Relaxed structures: FrKMnF5

Shear strain was applied to FrKMnF5 between [001] and [100]. The strain is the decrease of the right angle between them, in hundredths of a radian. Indices refer to the conventional cell of the ordered crystal (Pmmm). Only the atoms relaxed in the strained cells.

FrKMnF5 (Pmmm), +1.8% shear strain between [001] and [100], spin-polarized, relaxed in HSE06:
{"group": "P2/m", "cell": {"a": 4.198, "b": 5.838, "c": 6.692, "beta": 91.03}, "sites": [["F", "1c", 0, 0, 0.5], ["F", "4o", 0.4962, 0.2266, 0.3053], ["Fr", "1a", 0, 0, 0], ["K", "1f", 0, 0.5, 0.5], ["Mn", "1g", 0.5, 0, 0.5]]}

FrKMnF5 (Pmmm), +1.8% shear strain between [001] and [100], spin-polarized, relaxed in PBEsol:
{"group": "P2/m", "cell": {"a": 4.176, "b": 5.726, "c": 6.538, "beta": 91.03}, "sites": [["F", "1c", 0, 0, 0.5], ["F", "4o", 0.4967, 0.2309, 0.301], ["Fr", "1a", 0, 0, 0], ["K", "1f", 0, 0.5, 0.5], ["Mn", "1g", 0.5, 0, 0.5]]}

FrKMnF5 (Pmmm), +1.8% shear strain between [001] and [100], spin-polarized, relaxed in r2SCAN:
{"group": "P2/m", "cell": {"a": 4.174, "b": 5.712, "c": 6.634, "beta": 91.03}, "sites": [["F", "1c", 0, 0, 0.5], ["F", "4o", 0.4967, 0.2319, 0.3033], ["Fr", "1a", 0, 0, 0], ["K", "1f", 0, 0.5, 0.5], ["Mn", "1g", 0.5, 0, 0.5]]}

FrKMnF5 (Pmmm), +3.6% shear strain between [001] and [100], spin-polarized, relaxed in HSE06:
{"group": "P2/m", "cell": {"a": 4.199, "b": 5.838, "c": 6.693, "beta": 92.06}, "sites": [["F", "1c", 0, 0, 0.5], ["F", "4o", 0.4924, 0.2267, 0.3053], ["Fr", "1a", 0, 0, 0], ["K", "1f", 0, 0.5, 0.5], ["Mn", "1g", 0.5, 0, 0.5]]}

FrKMnF5 (Pmmm), +3.6% shear strain between [001] and [100], spin-polarized, relaxed in PBEsol:
{"group": "P2/m", "cell": {"a": 4.176, "b": 5.726, "c": 6.539, "beta": 92.06}, "sites": [["F", "1c", 0, 0, 0.5], ["F", "4o", 0.4934, 0.231, 0.3011], ["Fr", "1a", 0, 0, 0], ["K", "1f", 0, 0.5, 0.5], ["Mn", "1g", 0.5, 0, 0.5]]}

FrKMnF5 (Pmmm), +3.6% shear strain between [001] and [100], spin-polarized, relaxed in r2SCAN:
{"group": "P2/m", "cell": {"a": 4.174, "b": 5.712, "c": 6.635, "beta": 92.06}, "sites": [["F", "1c", 0, 0, 0.5], ["F", "4o", 0.4937, 0.232, 0.3034], ["Fr", "1a", 0, 0, 0], ["K", "1f", 0, 0.5, 0.5], ["Mn", "1g", 0.5, 0, 0.5]]}

FrKMnF5 (Pmmm), +5.4% shear strain between [001] and [100], spin-polarized, relaxed in HSE06:
{"group": "P2/m", "cell": {"a": 4.2, "b": 5.838, "c": 6.694, "beta": 93.09}, "sites": [["F", "1c", 0, 0, 0.5], ["F", "4o", 0.4887, 0.2269, 0.3054], ["Fr", "1a", 0, 0, 0], ["K", "1f", 0, 0.5, 0.5], ["Mn", "1g", 0.5, 0, 0.5]]}

FrKMnF5 (Pmmm), +5.4% shear strain between [001] and [100], spin-polarized, relaxed in PBEsol:
{"group": "P2/m", "cell": {"a": 4.177, "b": 5.726, "c": 6.54, "beta": 93.09}, "sites": [["F", "1c", 0, 0, 0.5], ["F", "4o", 0.4903, 0.2312, 0.3012], ["Fr", "1a", 0, 0, 0], ["K", "1f", 0, 0.5, 0.5], ["Mn", "1g", 0.5, 0, 0.5]]}

FrKMnF5 (Pmmm), +5.4% shear strain between [001] and [100], spin-polarized, relaxed in r2SCAN:
{"group": "P2/m", "cell": {"a": 4.175, "b": 5.712, "c": 6.636, "beta": 93.09}, "sites": [["F", "1c", 0, 0, 0.5], ["F", "4o", 0.4906, 0.2323, 0.3035], ["Fr", "1a", 0, 0, 0], ["K", "1f", 0, 0.5, 0.5], ["Mn", "1g", 0.5, 0, 0.5]]}
